Relaxed surfaces of Ge11Hf2Pb2O30 (P-31m)

Miller indices refer to the conventional cell with roughly a = 4.9 Å, c = 22.3 Å. A slab's termination, or an adsorbate's site, needn't be the most stable one. Unless it was free, the lattice is the bulk crystal's, which may come from another functional.

A (0001) slab (22 Ge, 4 Hf, 60 O and 4 Pb atoms), relaxed in r2SCAN+rVV10:
90
Lattice="4.8688 0 0 0 8.4329 0 0 0 37.3285" pbc="T T F"
O 1.712 0 8.446
O 4.016 1.435 8.402
O 1.533 2.65 8.435
O 4.144 4.216 8.386
O 1.533 5.783 8.435
O 4.016 6.998 8.402
Ge 0.022 0 9.059
Ge 0.014 2.916 9.291
Ge 0.014 5.517 9.291
Ge 2.43 1.51 9.402
Ge 2.43 6.923 9.402
O 3.323 0 10.394
O 0.775 1.292 10.447
O 0.775 7.141 10.447
O 3.309 2.722 10.513
O 0.74 4.216 10.55
O 3.309 5.711 10.513
Hf 2.451 4.216 11.657
Hf 0 0 11.947
O 1.744 0 13.005
O 4.002 1.491 13.029
O 1.574 2.716 12.989
O 4.133 4.216 13.019
O 1.574 5.716 12.989
O 4.002 6.942 13.029
Ge 0.008 2.833 14.027
Ge 0.008 5.6 14.027
Ge 2.427 1.429 14.063
Ge 2.427 7.003 14.063
O 3.083 0 15.084
O 0.877 1.538 15.079
O 3.333 2.681 15.095
O 0.672 4.216 15.085
O 3.333 5.752 15.095
O 0.877 6.895 15.079
Pb 4.862 0 16.356
Pb 2.441 4.216 16.356
O 1.768 0 17.624
O 3.983 1.533 17.627
O 1.549 2.683 17.624
O 4.209 4.216 17.626
O 1.549 5.75 17.624
O 3.983 6.9 17.627
Ge 2.433 1.405 18.664
Ge 0.002 2.811 18.665
Ge 0.002 5.622 18.665
Ge 2.433 7.028 18.664
O 3.094 0 19.702
O 0.885 1.534 19.704
O 3.32 2.684 19.701
O 0.666 4.216 19.705
O 3.32 5.749 19.701
O 0.885 6.899 19.704
Pb 4.862 0 20.973
Pb 2.441 4.216 20.972
O 1.763 0 22.244
O 3.971 1.536 22.234
O 1.558 2.678 22.25
O 4.22 4.216 22.244
O 1.558 5.755 22.25
O 3.971 6.897 22.234
Ge 2.427 1.383 23.302
Ge 0.007 2.787 23.265
Ge 0.007 5.646 23.265
Ge 2.427 7.05 23.302
O 3.17 0 24.309
O 0.86 1.5 24.34
O 3.301 2.726 24.3
O 0.691 4.216 24.323
O 3.301 5.707 24.3
O 0.86 6.933 24.34
Hf 2.434 4.216 25.382
Hf 4.852 0 25.671
O 1.695 0 26.779
O 3.994 1.495 26.815
O 3.994 6.938 26.815
O 1.659 2.924 26.882
O 3.98 4.216 26.935
O 1.659 5.509 26.882
Ge 0.004 2.706 27.926
Ge 0.004 5.727 27.926
Ge 2.42 1.3 28.037
Ge 2.42 7.133 28.037
Ge 2.413 4.216 28.27
O 3.159 0 28.943
O 0.901 1.567 28.893
O 3.287 2.781 28.926
O 0.722 4.216 28.883
O 3.287 5.652 28.926
O 0.901 6.866 28.893

A (0001) slab (11 Ge, 2 Hf, 30 O and 2 Pb atoms), relaxed in r2SCAN+rVV10 with the first 27 atoms held:
45
Lattice="4.8688 0 0 -2.4344 4.2165 0 0 0 36.0668" pbc="T T F"
Pb 0 0 12.12
O 1.782 0 13.381
O -0.891 1.544 13.381
O 1.543 2.673 13.381
Ge 2.434 1.405 14.424
Ge 0 2.811 14.424
O 3.171 0 15.45
O 0.849 1.471 15.45
O -1.585 2.746 15.45
Hf 0 0 16.685
O 1.738 0 17.89
O -0.869 1.505 17.89
O 1.565 2.711 17.89
Ge 2.434 1.405 18.929
Ge 0 2.811 18.929
O 3.247 0 19.921
O 0.811 1.404 19.921
O -1.624 2.812 19.921
Ge 0 0 20.974
O 1.621 0 22.028
O -0.811 1.404 22.028
O 1.624 2.812 22.028
Ge 2.434 1.405 23.019
Ge 0 2.811 23.019
O 3.131 0 24.058
O 0.869 1.505 24.058
O -1.565 2.711 24.058
Pb 0 0 7.499
O 1.835 0 8.723
O -0.917 1.589 8.723
O 1.517 2.627 8.723
Ge 2.434 1.405 9.793
Ge 0 2.811 9.793
O 3.124 0 10.821
O 0.872 1.511 10.821
O -1.562 2.705 10.821
Hf 0 0 25.303
O 1.687 0 26.497
O -0.843 1.461 26.497
O 1.591 2.756 26.497
Ge 2.434 1.405 27.592
Ge 0 2.811 27.592
O 3.084 0 28.59
O 0.892 1.545 28.59
O -1.542 2.671 28.59

A (10-15) slab (44 Ge, 8 Hf, 120 O and 8 Pb atoms), relaxed in r2SCAN+rVV10:
180
Lattice="4.8688 0 0 2.4344 30.7088 0 0 0 26.8405" pbc="T T F"
O 3.935 12.112 7.542
O 1.504 5.751 7.607
O 1.463 18.394 7.627
O 6.363 30.287 7.673
O 0.79 8.425 7.766
O 3.198 14.76 7.762
O 3.864 24.458 7.86
O 3.3 2.166 7.981
O 5.724 20.97 8.035
O 3.379 27.046 8.195
Ge 5.106 6.784 8.325
O 1.614 11.329 8.304
Ge 2.645 13.101 8.275
O 4.012 17.641 8.344
Ge 2.643 0.565 8.426
Ge 5.029 19.356 8.386
O 4.083 4.93 8.456
O 6.457 23.74 8.588
Ge 2.6 25.485 8.618
O 4.11 29.444 8.572
O 3.423 7.299 8.733
O 5.838 13.634 8.733
O 0.952 1.118 8.797
Pb 2.375 9.32 8.768
Pb 4.796 15.63 8.771
O 3.357 19.955 8.84
Hf 4.779 3.052 8.89
Ge 4.923 11.929 9.045
Hf 2.323 21.842 8.975
O 5.749 26.078 8.97
Ge 2.511 5.602 9.112
Ge 2.457 18.221 9.117
Ge 4.758 27.757 9.094
Ge 2.485 30.114 9.16
Ge 4.898 24.326 9.323
O 4.206 10.21 9.512
O 1.77 16.493 9.545
O 1.74 3.939 9.622
O 6.456 28.488 9.669
O 4.194 22.651 9.758
O 1.017 6.587 9.943
O 3.425 12.857 9.897
O 5.789 19.053 10.033
O 3.381 0.356 10.076
O 3.281 25.107 10.271
O 4.033 2.971 10.732
O 1.531 9.184 10.74
O 3.961 15.454 10.743
O 5.577 11.746 10.849
O 6.442 21.667 10.815
O 4.039 27.57 10.758
O 3.149 5.502 10.932
O 3.199 18.011 10.912
O 3.166 30.013 10.967
O 5.695 24.167 11.127
Ge 2.428 3.817 11.345
Ge 4.857 10.068 11.293
Ge 2.423 16.332 11.315
Ge 2.406 28.347 11.384
O 3.961 8.416 11.533
O 1.523 14.678 11.518
Ge 4.852 22.517 11.478
O 1.578 2.121 11.633
O 4 20.829 11.654
O 6.468 26.652 11.682
Pb 2.42 12.703 11.825
Hf 2.417 0.212 11.888
Pb 4.868 6.436 11.867
Hf 4.845 18.914 11.858
Ge 2.42 24.923 11.927
O 3.314 10.724 12.089
O 5.721 17.008 12.077
O 0.9 4.458 12.172
O 3.237 23.195 12.189
O 5.73 29.024 12.172
Ge 4.883 2.823 12.425
Ge 2.427 9.082 12.375
Ge 4.862 15.345 12.372
Ge 4.862 27.375 12.426
Ge 2.444 21.515 12.475
O 1.771 7.355 12.737
O 4.216 13.608 12.686
O 1.741 19.784 12.71
O 4.055 25.689 12.703
O 4.14 1.111 12.751
O 3.328 3.689 12.99
O 0.871 9.944 12.962
O 3.274 16.144 13.005
O 3.288 28.211 13.041
O 5.683 22.228 13.158
O 6.489 24.716 13.683
O 1.594 0.091 13.836
O 4.015 18.733 13.8
O 3.998 6.291 13.879
O 1.541 12.546 13.85
O 3.098 8.88 14.104
O 5.598 15.124 14.09
O 3.248 21.255 14.138
O 5.562 27.16 14.131
O 0.653 2.628 14.154
Ge 4.855 13.412 14.416
Ge 2.441 19.568 14.414
Ge 4.859 25.429 14.365
Ge 4.875 0.89 14.469
Ge 2.442 7.153 14.466
O 3.969 11.777 14.669
O 1.573 17.92 14.669
O 4.066 23.749 14.652
O 1.555 5.511 14.752
O 6.451 29.936 14.764
Ge 4.883 22.021 14.913
Pb 2.449 3.532 15.015
Pb 4.87 9.799 14.973
Hf 2.452 16.024 14.953
Hf 2.458 28.03 14.983
O 3.29 14.115 15.208
O 5.704 20.292 15.159
O 3.303 26.115 15.187
O 3.346 1.557 15.322
O 0.907 7.82 15.308
Ge 2.451 24.427 15.363
Ge 4.88 6.167 15.548
Ge 2.441 12.418 15.496
Ge 4.898 18.597 15.456
Ge 4.88 30.612 15.525
O 6.477 22.777 15.713
O 1.72 10.733 15.909
O 4.137 16.931 15.874
O 4.104 28.933 15.929
O 4.161 4.489 15.991
O 5.729 25.277 16.025
O 0.908 0.781 16.098
O 3.338 7.051 16.1
O 5.704 13.265 16.109
O 3.265 19.373 16.082
O 4.022 21.837 16.57
O 1.488 15.879 16.764
O 6.383 27.891 16.808
O 1.444 3.378 16.944
O 3.851 9.648 16.897
O 3.109 24.293 17.082
O 3.128 12.296 17.218
O 5.716 18.456 17.171
O 0.663 6.025 17.329
O 5.533 30.451 17.296
Ge 2.406 22.618 17.518
Ge 2.358 10.633 17.729
Ge 4.818 16.83 17.681
Ge 2.545 19.187 17.746
Ge 4.846 28.723 17.723
Ge 4.815 4.306 17.795
O 6.423 20.866 17.871
Hf 4.981 25.102 17.866
Hf 4.958 13.183 17.951
O 3.917 15.117 18.044
O 3.947 26.989 18
Pb 0.073 0.605 18.069
O 3.899 2.602 18.108
Pb 2.494 6.915 18.073
O 1.446 8.936 18.107
Ge 4.703 21.459 18.223
O 3.193 17.5 18.268
O 5.715 23.204 18.253
O 5.655 11.305 18.384
Ge 2.225 15.67 18.415
O 3.254 4.906 18.537
Ge 4.632 9.451 18.516
Ge 2.274 27.588 18.454
O 3.291 29.303 18.496
Ge 2.224 3.134 18.565
O 3.924 19.898 18.645
O 6.448 25.974 18.805
O 1.569 14.069 18.859
O 3.439 22.486 18.981
O 1.671 1.475 19.078
O 4.079 7.811 19.074
O 3.365 10.484 19.233
O 5.809 16.657 19.167
O 5.841 28.55 19.214
O 0.933 4.124 19.299

A (10-15) slab (66 Ge, 12 Hf, 180 O and 12 Pb atoms), relaxed in r2SCAN+rVV10 with the first 90 atoms held:
270
Lattice="4.8688 0 0 2.4344 30.7088 0 0 0 32.9722" pbc="T T F"
O 6.492 24.721 13.632
O 1.585 0.112 13.683
O 3.984 6.31 13.822
O 1.543 12.55 13.929
O 4 18.749 13.93
O 0.652 2.626 14.034
O 5.565 27.162 14.005
O 3.099 8.873 14.133
O 5.605 15.113 14.227
O 3.247 21.259 14.23
Ge 4.869 0.903 14.34
Ge 4.869 25.441 14.313
Ge 2.434 7.153 14.442
Ge 4.869 13.402 14.544
Ge 2.434 19.573 14.571
O 6.454 29.946 14.61
O 1.549 5.52 14.659
O 3.978 11.774 14.75
O 4.058 23.755 14.655
O 1.565 17.921 14.807
Hf 2.434 28.038 14.832
Pb 2.434 3.543 14.9
Pb 4.869 9.797 15.006
Ge 4.869 22.025 14.953
Hf 2.434 16.011 15.074
O 3.303 26.128 15.099
O 3.326 1.566 15.156
O 0.885 7.82 15.248
O 3.283 14.104 15.296
O 5.679 20.295 15.251
Ge 2.434 24.476 15.335
Ge 4.869 30.647 15.362
Ge 4.869 6.188 15.464
Ge 2.434 12.437 15.566
Ge 4.869 18.608 15.593
O 6.49 22.791 15.676
O 4.133 28.936 15.68
O 4.204 4.468 15.773
O 1.782 10.715 15.872
O 4.173 16.888 15.902
O 0.891 0.791 15.978
O 5.738 25.3 15.976
O 3.319 7.03 16.084
O 5.718 13.228 16.223
O 3.245 19.328 16.275
O 4.058 21.827 16.697
O 6.454 27.926 16.749
O 1.549 3.415 16.888
O 3.978 9.655 16.995
O 1.565 15.854 16.996
O 3.131 24.267 17.07
O 5.521 30.44 17.1
O 0.664 5.978 17.199
O 3.171 12.219 17.292
O 5.682 18.364 17.296
Ge 2.434 22.547 17.379
Ge 4.869 28.717 17.406
Ge 4.869 4.258 17.508
Ge 2.434 10.508 17.61
Ge 4.869 16.678 17.637
O 3.984 2.625 17.724
O 6.492 20.86 17.721
O 4.02 27.051 17.676
O 1.543 8.88 17.816
O 4 15.026 17.873
Hf 4.869 25.144 17.898
Pb 4.869 0.649 17.966
Ge 2.434 19.13 18.019
Pb 2.434 6.902 18.072
Hf 4.869 13.116 18.14
O 5.738 23.234 18.165
O 3.326 29.38 18.222
O 3.319 4.926 18.314
O 3.245 17.4 18.317
O 5.718 11.209 18.362
Ge 4.869 21.582 18.401
Ge 2.434 27.752 18.428
Ge 2.434 3.293 18.53
Ge 4.869 9.543 18.632
Ge 2.434 15.713 18.659
O 4.056 19.896 18.742
O 6.567 26.041 18.746
O 1.77 1.573 18.839
O 4.217 7.82 18.938
O 1.738 13.993 18.968
O 3.303 22.406 19.042
O 5.76 28.605 19.043
O 0.885 4.136 19.15
O 3.283 10.334 19.289
O 5.679 16.433 19.341
O 1.511 5.832 7.542
O 6.356 30.282 7.548
O 3.945 12.156 7.615
O 6.316 18.337 7.749
O 0.82 8.514 7.763
O 3.852 24.372 7.843
O 3.307 2.179 7.87
O 3.194 14.79 7.861
O 5.705 20.911 8.1
O 3.368 26.974 8.107
Ge 2.653 0.576 8.302
Ge 5.136 6.868 8.284
O 4.086 4.942 8.376
O 1.622 11.385 8.358
Ge 2.645 13.13 8.356
O 3.994 17.621 8.464
Ge 5.011 19.311 8.491
O 4.103 29.398 8.451
O 6.444 23.68 8.584
Ge 2.588 25.422 8.571
O 0.958 1.1 8.668
O 3.446 7.338 8.684
Hf 4.784 3.072 8.782
Pb 2.399 9.376 8.794
O 5.84 13.669 8.835
Pb 4.79 15.634 8.896
O 3.338 19.923 8.939
O 5.739 26.025 8.91
Ge 2.531 5.632 9.034
Hf 2.305 21.795 9.029
Ge 4.745 27.717 8.985
Ge 2.49 30.088 9.028
Ge 4.93 11.973 9.117
Ge 2.44 18.201 9.244
Ge 4.883 24.271 9.311
O 1.74 3.97 9.52
O 6.446 28.465 9.546
O 4.221 10.244 9.553
O 1.765 16.48 9.683
O 4.186 22.6 9.787
O 3.385 0.348 9.948
O 1.035 6.624 9.896
O 3.424 12.879 9.979
O 5.769 19.03 10.147
O 3.274 25.064 10.232
O 4.029 2.983 10.617
O 4.023 27.54 10.65
O 1.544 9.219 10.759
O 3.162 29.995 10.84
O 3.159 5.52 10.853
O 5.585 11.772 10.913
O 3.959 15.456 10.874
O 6.432 21.624 10.876
O 3.191 18.006 11.04
O 5.691 24.132 11.114
Ge 2.427 3.832 11.241
Ge 4.87 10.092 11.334
Ge 2.391 28.331 11.262
Ge 2.421 16.331 11.448
O 1.576 2.131 11.506
O 3.972 8.439 11.541
Ge 4.844 22.489 11.509
O 1.522 14.682 11.647
O 6.46 26.634 11.584
Hf 2.415 0.21 11.749
O 3.991 20.805 11.737
Pb 4.875 6.454 11.815
Pb 2.43 12.717 11.917
Ge 2.416 24.9 11.89
Hf 4.845 18.903 11.989
O 5.715 29.013 12.044
O 0.897 4.467 12.074
O 3.326 10.736 12.141
O 5.717 17.002 12.217
O 3.231 23.17 12.207
Ge 4.879 2.827 12.302
Ge 4.852 27.353 12.308
Ge 2.435 9.097 12.395
Ge 4.859 15.34 12.502
Ge 2.435 21.49 12.545
O 4.137 1.119 12.616
O 4.052 25.673 12.64
O 1.777 7.371 12.707
O 4.223 13.609 12.805
O 1.738 19.774 12.837
O 3.326 3.695 12.88
O 3.28 28.201 12.92
O 0.88 9.954 12.996
O 3.271 16.141 13.145
O 5.674 22.219 13.201
O 1.629 18.936 19.771
O 4.032 25.014 19.827
O 3.989 0.492 19.977
O 1.543 6.751 20.092
O 4.023 12.954 20.052
O 5.565 21.38 20.135
O 3.081 27.545 20.168
O 3.092 3.075 20.265
O 3.251 15.481 20.332
O 5.6 9.327 20.356
Ge 4.868 19.665 20.428
Ge 2.444 25.815 20.47
Ge 2.433 1.349 20.578
Ge 4.858 7.618 20.67
Ge 2.452 13.801 20.664
O 4.072 17.984 20.765
O 6.455 24.153 20.756
O 3.977 30.418 20.831
O 3.972 5.979 20.898
O 1.588 12.141 20.928
Hf 2.458 22.251 20.983
Ge 4.887 16.255 21.082
Pb 4.873 28.438 21.055
Pb 4.863 3.992 21.157
Hf 2.454 10.235 21.223
O 3.312 20.349 21.236
O 5.781 26.472 21.325
O 0.897 2.006 21.431
O 5.712 14.52 21.389
O 3.293 8.314 21.466
Ge 2.459 18.666 21.463
Ge 4.883 24.823 21.524
Ge 4.867 0.353 21.638
Ge 2.442 6.614 21.731
Ge 4.912 12.823 21.711
O 1.612 17.022 21.858
O 4.112 23.149 21.932
O 1.71 4.926 22.12
O 4.141 11.16 22.132
O 5.739 19.53 22.096
O 3.345 25.699 22.098
O 6.587 29.383 22.059
O 3.325 1.227 22.213
O 3.28 13.614 22.322
O 0.839 7.463 22.356
O 4.029 16.09 22.74
O 6.403 22.125 22.825
O 1.483 10.098 23.024
O 3.879 28.276 22.993
O 3.834 3.822 23.077
O 3.117 18.555 23.186
O 5.539 24.675 23.289
O 0.647 0.202 23.419
O 5.726 12.69 23.427
O 3.129 6.476 23.453
Ge 2.42 16.884 23.662
Ge 4.863 22.953 23.728
Ge 2.338 4.813 23.938
Ge 4.813 11.066 23.945
Hf 4.999 19.36 23.944
Ge 2.373 29.181 23.855
Ge 2.558 13.438 23.987
O 3.965 21.231 24.033
O 1.564 15.129 24.063
Pb 2.513 25.52 24.076
O 6.332 27.486 24.137
Pb 2.47 1.069 24.179
Hf 4.953 7.373 24.19
O 1.423 3.108 24.288
O 3.911 9.346 24.305
Ge 4.715 15.732 24.401
O 5.728 17.474 24.388
O 3.2 11.756 24.521
Ge 2.292 21.844 24.481
O 3.31 23.533 24.508
O 0.783 5.504 24.596
Ge 4.659 28.025 24.616
O 5.681 29.769 24.614
Ge 4.602 3.578 24.689
Ge 2.216 9.87 24.67
O 3.936 14.181 24.865
O 6.467 20.243 24.872
O 1.561 8.266 25.102
O 3.451 16.782 25.129
O 4.109 26.365 25.111
O 4.049 1.931 25.21
O 5.856 22.818 25.223
O 3.358 4.613 25.43
O 0.947 10.872 25.424
O 3.358 28.998 25.358
